Relaxed surfaces of SnGe3 (P-4m2)

Miller indices refer to the conventional cell with roughly a = 4.2 Å, c = 6.0 Å. A slab's termination, or an adsorbate's site, needn't be the most stable one. Unless it was free, the lattice is the bulk crystal's, which may come from another functional.

A (211) slab (42 Ge and 14 Sn atoms), relaxed in r2SCAN+rVV10 with the first 20 atoms held:
56
Lattice="8.3292 0 0 4.2329 13.8054 0 0 0 26.7456" pbc="T T F"
Ge 2.094 5.633 11.158
Sn 6.258 5.633 11.158
Ge 4.21 12.535 11.158
Sn 8.375 12.535 11.158
Ge 4.102 6.191 12.518
Ge 8.415 6.324 12.455
Ge 6.218 13.093 12.518
Ge 10.531 13.227 12.455
Sn 2.071 1.864 12.93
Ge 6.236 1.864 12.93
Sn 4.187 8.767 12.93
Ge 8.352 8.767 12.93
Ge 4.228 2.556 14.227
Ge 6.344 9.458 14.227
Ge 8.244 2.422 14.29
Ge 10.36 9.324 14.29
Ge 4.165 4.998 14.702
Sn 8.329 4.998 14.702
Ge 6.281 11.901 14.702
Sn 10.446 11.901 14.702
Ge 5.561 10.533 7.16
Sn 4.129 5.05 7.519
Ge 10.648 13.351 7.46
Ge 11.489 11.08 7.858
Sn 6.408 12.856 8.098
Ge 8.141 5.572 8.547
Ge 6 6.776 8.727
Ge 2.125 6.464 8.843
Ge 4.405 0.219 8.86
Ge 8.296 0.157 8.966
Sn 10.324 9.132 9.195
Ge 4.178 2.76 9.327
Ge 6.15 9.324 9.317
Sn 8.284 2.846 9.374
Ge 4.149 10.054 10.624
Ge 2.173 3.21 10.717
Ge 8.227 9.89 10.657
Ge 6.112 3.052 10.819
Ge 8.285 12.536 15.907
Ge 4.344 12.61 16.035
Ge 6.137 5.474 16.14
Ge 2.17 5.555 16.174
Ge 8.234 1.22 16.419
Sn 3.929 1.303 16.459
Ge 10.423 8.152 16.536
Sn 5.936 8.18 16.647
Ge 8.276 9.233 17.37
Ge 5.323 3.645 17.788
Ge 6.238 1.342 17.889
Ge 1.784 1.487 17.997
Ge 8.221 11.644 18.18
Ge 3.833 8.669 18.285
Sn 3.603 11.407 18.388
Ge 5.916 12.73 18.522
Sn 2.706 4.171 18.591
Ge 10.021 13.03 19.462

A (114) slab (24 Ge and 8 Sn atoms), relaxed in r2SCAN+rVV10:
32
Lattice="5.8735 0 0 0 13.1481 0 0 0 24.6456" pbc="T T F"
Ge 2.052 11.852 7.343
Ge 1.693 3.151 7.821
Ge 2.753 0.898 8.335
Sn 4.819 7.803 8.358
Ge 3.949 10.334 8.452
Sn 2.985 5.431 8.891
Ge 0.162 11.641 9.053
Ge 4.847 0.636 9.496
Ge 1.273 7.319 9.759
Sn 0.232 2.886 10.099
Ge 2.908 9.112 10.486
Ge 4.427 4.76 11.021
Ge 1.521 11.105 11.048
Sn 3.03 0.097 11.469
Ge 0.04 6.592 11.77
Ge 1.497 2.122 12.266
Ge 4.434 8.459 12.379
Ge 2.977 3.99 12.876
Sn 0.093 10.485 13.176
Ge 1.491 5.822 13.625
Ge 4.458 12.625 13.598
Ge 5.845 1.47 14.16
Sn 3.168 7.696 14.546
Ge 4.21 3.263 14.886
Ge 1.91 9.946 15.149
Ge 3.099 12.089 15.592
Sn 0.048 5.15 15.755
Ge 1.012 0.248 16.193
Sn 1.883 2.779 16.288
Ge 5.69 9.684 16.311
Ge 4.63 7.431 16.825
Ge 4.989 11.878 17.302

A (320) slab (54 Ge and 18 Sn atoms), relaxed in r2SCAN+rVV10 with the first 28 atoms held:
72
Lattice="11.8115 0 0 0 14.9746 0 0 0 24.6471" pbc="T T F"
Ge 2.953 1.728 10.596
Ge 8.859 1.728 10.596
Ge 4.324 9.215 10.596
Ge 10.23 9.215 10.596
Sn 0 4.608 11.172
Sn 5.906 4.608 11.172
Ge 1.581 12.095 11.172
Ge 7.487 12.095 11.172
Ge 4.324 0 11.748
Ge 10.23 0 11.748
Ge 2.953 7.487 11.748
Ge 8.859 7.487 11.748
Ge 1.581 2.88 12.324
Ge 7.487 2.88 12.324
Sn 0 10.367 12.324
Sn 5.906 10.367 12.324
Ge 4.324 5.759 12.899
Ge 10.23 5.759 12.899
Ge 2.953 13.247 12.899
Ge 8.859 13.247 12.899
Sn 0 1.152 13.475
Sn 5.906 1.152 13.475
Ge 1.581 8.639 13.475
Ge 7.487 8.639 13.475
Ge 2.953 4.032 14.051
Ge 8.859 4.032 14.051
Ge 4.324 11.519 14.051
Ge 10.23 11.519 14.051
Sn 0.582 2.712 7.414
Ge 6.792 10.408 7.542
Ge 3.556 6.843 7.926
Ge 3.727 14.248 7.932
Sn 5.738 1.15 7.969
Ge 9.673 13.057 8.119
Ge 9.239 5.417 8.2
Ge 1.698 8.542 8.186
Ge 4.579 11.892 8.228
Ge 2.649 4.553 8.3
Ge 1.635 0.552 8.847
Sn 5.908 8.103 8.798
Sn 11.161 7.41 8.851
Ge 7.989 0.001 8.976
Ge 10.418 3.38 9.285
Ge 8.657 10.975 9.322
Ge 4.512 3.208 9.38
Ge 2.733 10.645 9.448
Ge 1.751 6.39 9.943
Sn 11.688 13.738 9.877
Ge 7.59 6.307 9.953
Sn 5.716 13.72 9.988
Sn 11.622 7.015 14.659
Ge 7.657 14.344 14.704
Ge 1.684 14.427 14.694
Sn 5.783 6.996 14.77
Ge 8.639 10.089 15.199
Ge 10.417 2.551 15.267
Ge 2.752 9.759 15.325
Ge 4.512 2.379 15.362
Ge 2.083 5.758 15.671
Ge 7.54 5.207 15.8
Sn 0.003 12.631 15.849
Sn 5.256 13.324 15.796
Ge 8.554 1.207 16.347
Ge 3.333 0.343 16.447
Ge 10.484 8.842 16.419
Ge 3.767 7.677 16.528
Ge 7.604 12.192 16.461
Sn 11.644 4.609 16.678
Ge 9.633 6.486 16.715
Ge 9.461 13.892 16.721
Ge 0.886 10.326 17.105
Sn 6.488 3.048 17.233

A (103) slab (42 Ge and 14 Sn atoms), relaxed in r2SCAN+rVV10 with the first 20 atoms held:
56
Lattice="8.3064 0 0 0 13.7884 0 0 0 26.5427" pbc="T T F"
Sn 0 2.53 11.048
Sn 4.153 2.53 11.048
Ge 2.077 9.424 11.048
Ge 6.23 9.424 11.048
Ge 0 10.011 12.287
Ge 4.153 10.011 12.287
Ge 2.077 3.207 12.477
Ge 6.23 3.207 12.477
Ge 2.077 5.671 12.827
Ge 6.23 5.671 12.827
Sn 0 12.565 12.827
Sn 4.153 12.565 12.827
Ge 0 6.258 14.066
Ge 4.153 6.258 14.066
Ge 2.077 13.242 14.255
Ge 6.23 13.242 14.255
Ge 2.077 1.918 14.605
Ge 6.23 1.918 14.605
Sn 0 8.812 14.605
Sn 4.153 8.812 14.605
Ge 1.361 0.675 7.19
Ge 6.317 3.152 7.309
Sn 0.005 9.169 7.301
Ge 7.235 0.942 7.86
Ge 1.951 2.851 8.12
Sn 4.102 9.268 8.316
Ge 4.209 3.761 8.64
Ge 8.214 4.052 8.709
Ge 6.413 10.448 8.784
Ge 1.841 10.527 8.808
Sn 8.3 6.71 9.095
Ge 6.211 12.934 9.191
Ge 2.025 13.046 9.175
Sn 4.139 6.425 9.282
Ge 4.132 13.705 10.411
Ge 8.294 13.703 10.477
Ge 2.021 6.965 10.736
Ge 6.265 6.965 10.732
Ge 6.226 9.589 15.894
Ge 0.018 2.368 16.017
Ge 4.156 2.474 15.953
Ge 2.078 9.534 15.963
Ge 2.068 11.957 16.324
Ge 6.24 11.994 16.369
Sn 0.219 5.09 16.509
Sn 3.988 5.168 16.532
Ge 6.29 6.3 17.307
Ge 0.022 12.204 17.722
Sn 3.237 0.706 17.815
Ge 4.186 12.014 17.793
Ge 2.323 8.498 18.207
Ge 6.192 8.635 18.178
Ge 2.084 5.906 18.322
Sn 0.367 1.102 18.516
Ge 0.159 9.732 18.455
Ge 4.189 9.862 19.34

A (101) slab (15 Ge and 5 Sn atoms), relaxed in r2SCAN+rVV10 with the first 7 atoms held:
20
Lattice="4.1532 0 0 0 7.2199 0 0 0 28.7786" pbc="T T F"
Ge 2.077 6.124 11.447
Sn 0 2.442 13.935
Ge 2.077 6.052 13.935
Ge 0 7.174 14.724
Ge 2.077 3.735 14.844
Sn 0 0.053 17.332
Ge 2.077 3.663 17.332
Ge 2.077 2.989 6.734
Ge 0 4.017 7.682
Sn 0 6.614 7.688
Ge 2.077 0.926 8.149
Sn 0 4.919 10.384
Ge 2.077 1.212 10.592
Ge 0 2.4 11.29
Ge 2.077 1.358 18.222
Ge 0 4.781 18.171
Ge 2.077 1.432 20.708
Sn 0 4.621 20.881
Ge 2.077 6.213 20.926
Ge 0 2.168 22.004

A (321) slab (30 Ge and 10 Sn atoms), relaxed in r2SCAN+rVV10 with the first 16 atoms held:
40
Lattice="8.3292 0 0 -2.0254 10.8177 0 0 0 24.758" pbc="T T F"
Sn 0.046 9.611 10.532
Ge 4.21 9.611 10.532
Ge 4.102 3.129 10.834
Ge 0.086 3.271 10.794
Ge 0.023 5.603 11.662
Sn 4.187 5.603 11.662
Ge 2.202 10.081 11.925
Ge 6.218 9.938 11.965
Sn 0 1.595 12.793
Ge 4.165 1.595 12.793
Ge 2.031 5.93 13.096
Ge 6.344 6.072 13.056
Sn 2.116 8.404 13.924
Ge 6.281 8.404 13.924
Ge 6.173 1.922 14.226
Ge 2.157 2.064 14.186
Sn 6.256 9.967 6.898
Ge 7.069 5.097 7.811
Ge 1.255 5.041 7.947
Sn 2.154 7.618 7.875
Ge 1.973 10.349 8.182
Ge 6.245 7.406 8.285
Ge 1.809 0.538 8.438
Ge 6.33 0.284 8.508
Sn 6.264 2.899 9.294
Ge 2.05 2.923 9.358
Ge 0.047 6.925 9.591
Ge 4.169 7.316 9.625
Ge 2.002 4.357 14.978
Sn 6.31 4.413 15.068
Ge -0.06 8.601 15.469
Ge 4.272 8.885 15.472
Sn 1.637 0.424 16.331
Ge 6.224 0.613 16.291
Ge 4.044 4.271 16.435
Ge 0.124 4.4 16.593
Ge 3.961 1.641 16.753
Sn 3.112 6.792 16.896
Ge 0.423 6.883 17.423
Ge -0.245 1.881 17.692

A (211) slab (42 Ge and 14 Sn atoms), relaxed in r2SCAN+rVV10 with the first 20 atoms held:
56
Lattice="8.3292 0 0 4.2329 13.8054 0 0 0 26.6827" pbc="T T F"
Ge 4.228 0.057 11.981
Ge 10.36 6.826 12.044
Ge 6.344 6.959 11.981
Ge 12.476 13.728 12.044
Ge 4.165 2.499 12.455
Sn 8.329 2.499 12.455
Ge 6.281 9.402 12.455
Sn 10.446 9.402 12.455
Ge 6.173 3.057 13.816
Ge 2.157 3.191 13.753
Ge 8.289 9.959 13.816
Ge 4.273 10.093 13.753
Ge 2.094 5.633 14.227
Sn 6.258 5.633 14.227
Ge 4.21 12.535 14.227
Sn 8.375 12.535 14.227
Ge 8.415 6.324 15.525
Ge 10.531 13.227 15.525
Ge 4.102 6.191 15.588
Ge 6.218 13.093 15.588
Sn 4.246 12.733 7.091
Ge 8.203 13.069 8.119
Ge 1.894 0.571 8.274
Ge 7.658 7.595 8.251
Ge 6.285 0.187 8.469
Ge 2.159 3.174 8.543
Sn 8.386 10.3 8.691
Ge 5.22 8.192 8.887
Ge 4.305 10.486 8.879
Sn 6.335 2.726 9.272
Ge 8.561 3.892 10.082
Ge 4.026 3.601 10.193
Ge 10.535 10.689 10.197
Ge 6.341 10.583 10.346
Sn 4.185 6.291 10.566
Ge 8.325 6.44 10.566
Sn 6.309 13.184 10.678
Ge 10.478 13.096 10.785
Ge 8.294 8.734 15.933
Sn 4.236 8.76 15.958
Ge 6.163 1.927 16.087
Sn 2.03 1.955 16.073
Ge 10.323 9.005 17.298
Ge 8.17 2.556 17.444
Ge 4.165 2.718 17.475
Ge 6.361 8.975 17.464
Ge 6.319 11.539 17.734
Ge 4.17 5.323 17.856
Sn 10.424 11.715 17.868
Sn 7.925 5.247 17.971
Ge 10.276 6.49 18.174
Ge 4.394 12.87 18.471
Ge 8.179 12.929 18.504
Ge 5.98 6.805 19.083
Ge 0.446 1.222 19.497
Sn 3.278 1.349 19.662

A (203) slab (24 Ge and 8 Sn atoms), relaxed in r2SCAN+rVV10 with the first 12 atoms held:
32
Lattice="4.1532 0 0 0 17.1684 0 0 0 25.9904" pbc="T T F"
Ge 2.077 15.242 11.145
Sn 0 4.063 11.426
Ge 0 1.468 11.707
Ge 2.077 7.602 12.14
Ge 2.077 5.151 12.574
Sn 0 11.14 12.855
Ge 0 8.545 13.136
Ge 2.077 14.679 13.569
Ge 2.077 12.228 14.002
Sn 0 1.049 14.283
Ge 0 15.622 14.564
Ge 2.077 4.587 14.998
Ge 2.077 3.266 7.445
Sn 0 16.431 7.985
Ge 2.077 0.877 8.28
Ge 0 4.052 8.677
Sn 0 6.675 8.992
Ge 2.077 10.592 8.995
Ge 2.077 8.153 9.696
Sn 0 14.188 9.919
Ge 0 11.47 10.135
Ge 2.077 0.499 10.742
Ge 2.077 2.185 15.347
Sn 0 8.198 15.878
Ge 0 5.395 16.148
Ge 2.077 11.738 16.454
Ge 0 13.07 17.04
Ge 2.077 9.287 17.203
Sn 0 15.739 17.302
Ge 2.077 1.983 17.812
Ge 0 3.429 17.857
Ge 2.077 16.758 18.731

A (100) slab (12 Ge and 4 Sn atoms), relaxed in r2SCAN+rVV10 with the first 8 atoms held:
16
Lattice="4.1532 0 0 0 5.9057 0 0 0 28.8163" pbc="T T F"
Sn 0 0 11.293
Ge 2.077 1.581 11.293
Ge 2.077 2.953 13.37
Ge 0 4.324 13.37
Sn 0 0 15.446
Ge 2.077 1.581 15.446
Ge 2.077 2.953 17.523
Ge 0 4.324 17.523
Ge 2.077 1.872 6.897
Sn 0 0.407 7.585
Ge 2.077 2.897 9.2
Ge 0 4.275 9.185
Ge 2.077 1.574 19.576
Sn 0 5.83 19.706
Ge 2.077 3.441 21.156
Ge 0 4.509 22.078

A (321) slab (60 Ge and 20 Sn atoms), relaxed in r2SCAN+rVV10 with the first 28 atoms held:
80
Lattice="8.3292 0 0 4.2785 21.6353 0 0 0 25.626" pbc="T T F"
Sn 2.116 8.404 11.4
Ge 6.281 8.404 11.4
Ge 4.256 19.222 11.4
Sn 8.42 19.222 11.4
Ge 6.173 1.922 11.702
Ge 2.157 2.064 11.662
Ge 4.147 12.74 11.702
Ge 8.46 12.882 11.662
Ge 2.094 4.396 12.53
Sn 6.258 4.396 12.53
Sn 4.233 15.214 12.53
Ge 8.398 15.214 12.53
Ge 8.289 8.732 12.833
Ge 4.273 8.874 12.793
Ge 6.264 19.549 12.833
Ge 10.577 19.691 12.793
Sn 2.071 0.388 13.661
Ge 6.236 0.388 13.661
Ge 4.21 11.205 13.661
Sn 8.375 11.205 13.661
Ge 8.415 4.866 13.924
Ge 6.39 15.683 13.924
Ge 4.102 4.723 13.964
Ge 10.406 15.541 13.964
Sn 4.187 7.197 14.792
Ge 8.352 7.197 14.792
Ge 6.327 18.015 14.792
Sn 10.491 18.015 14.792
Ge 5.633 17.714 6.957
Ge 11.337 18.109 7.104
Sn 8.413 8.674 7.743
Ge 3.493 3.363 8.054
Ge 9.776 13.832 8.146
Sn 6.439 19.843 8.248
Ge 10.676 19.946 8.521
Ge 1.048 3.946 8.765
Ge 4.08 8.802 8.8
Ge 7.388 14.233 8.862
Sn 4.227 5.942 8.957
Sn 10.525 16.336 8.961
Ge 8.428 6.182 9.164
Ge 10.305 10.016 9.243
Ge 6.373 16.547 9.156
Ge 6.361 9.689 9.299
Ge 8.564 21.008 9.343
Ge 4.362 20.911 9.494
Ge 4.147 1.843 10.177
Sn 8.34 1.853 10.173
Sn 6.267 12.226 10.184
Ge 10.434 12.442 10.196
Ge 6.356 6.094 10.529
Ge 4.302 16.843 10.504
Ge 2.164 5.894 10.615
Ge 8.449 16.773 10.552
Ge 10.56 11.613 15.035
Ge 6.198 11.674 14.958
Ge 4.227 0.633 15.141
Ge 8.222 0.729 15.146
Ge 10.451 13.934 15.814
Ge 4.313 3.016 15.863
Sn 6.276 14.084 15.943
Sn 8.241 3.261 16.058
Ge 2.017 7.623 16.259
Ge 6.384 7.898 16.302
Ge 4.315 18.153 16.321
Ge 8.298 18.265 16.312
Ge 5.153 20.489 16.458
Ge 2.31 4.037 16.83
Ge 6.254 10.39 17.035
Sn 10.055 10.152 17.258
Ge 8.469 13.872 17.371
Ge 4.047 14 17.356
Sn 7.795 20.786 17.37
Ge 9.234 16.232 17.538
Ge 6.072 3.341 17.622
Sn 5.281 5.875 17.582
Ge 4.033 11.41 17.667
Ge 2.606 6.042 18.154
Sn 3.512 16.489 18.504
Ge 8.08 11.477 18.552

A (111) slab (36 Ge and 12 Sn atoms), relaxed in r2SCAN+rVV10:
48
Lattice="5.8735 0 0 0 13.1913 0 0 0 30.0575" pbc="T T F"
Ge 5.449 1.622 7.271
Sn 5.807 10.416 7.915
Sn 3.467 3.488 8.177
Ge 4.603 12.789 8.388
Ge 2.66 6.041 8.617
Ge 4.391 8.116 8.916
Ge 1.379 1.982 9.013
Ge 2.617 13.138 9.786
Ge 0.265 6.534 9.858
Ge 1.199 11.146 10.283
Ge 4.318 4.884 10.459
Sn 2.965 9.202 10.942
Sn 5.746 2.68 11.061
Ge 4.291 0.538 11.629
Ge 1.49 7.237 11.847
Ge 5.804 11.856 12.327
Ge 2.891 5.321 12.492
Ge 4.295 10.048 13.032
Ge 1.358 3.442 13.116
Sn 2.863 1.367 13.707
Sn 5.744 7.984 13.731
Ge 1.374 12.481 14.283
Ge 4.357 5.862 14.379
Ge 2.871 10.617 14.968
Ge 5.808 3.997 15.089
Ge 1.42 8.752 15.679
Ge 4.311 2.133 15.775
Sn 2.808 6.63 16.326
Sn 5.8 0.056 16.35
Ge 4.295 11.171 16.941
Ge 1.358 4.566 17.026
Ge 5.828 9.293 17.566
Ge 2.867 2.758 17.73
Ge 4.426 7.377 18.211
Ge 1.354 0.885 18.429
Sn 2.81 11.934 18.996
Sn 0.028 5.412 19.115
Ge 1.381 9.73 19.598
Ge 4.136 3.468 19.774
Ge 3.201 8.08 20.2
Ge 5.554 1.476 20.272
Ge 4.316 12.632 21.044
Ge 1.454 6.498 21.141
Ge 5.597 8.573 21.441
Ge 1.666 1.825 21.67
Sn 0.53 11.126 21.88
Sn 2.871 4.198 22.142
Ge 2.512 12.991 22.786

A (312) slab (27 Ge and 9 Sn atoms), relaxed in r2SCAN+rVV10 with the first 16 atoms held:
36
Lattice="8.3292 0 0 0.0456 10.1918 0 0 0 25.1228" pbc="T T F"
Ge 6.344 7.695 10.697
Sn 2.116 10.183 10.74
Ge 6.281 10.183 10.74
Ge 2.031 7.574 10.783
Ge 4.228 0.897 11.897
Ge 4.165 3.385 11.94
Sn 8.329 3.385 11.94
Ge 8.244 0.777 11.983
Ge 2.157 4.292 13.098
Ge 2.094 6.779 13.14
Sn 6.258 6.779 13.14
Ge 6.173 4.171 13.183
Ge 0.086 7.686 14.298
Sn 4.187 10.173 14.34
Ge 8.352 10.173 14.34
Ge 4.102 7.565 14.383
Sn 8.299 8.983 7.285
Ge 2.079 3.349 7.934
Ge 1.785 0.709 8.153
Ge 3.929 9.599 8.185
Ge 6.204 0.416 8.305
Sn 6.277 3.071 8.741
Ge 0.202 4.377 9.351
Sn 4.16 6.943 9.402
Ge 0.037 6.999 9.423
Ge 3.953 4.128 9.467
Ge 6.256 3.385 15.637
Ge 1.953 0.591 15.671
Ge 6.295 0.642 15.719
Sn 1.799 3.449 15.741
Ge 4.139 4.693 16.288
Ge 4.128 7.207 16.808
Sn 7.83 7.002 16.851
Ge 1.822 8.379 16.863
Ge 8.009 4.248 17.261
Ge 6.02 8.908 17.633
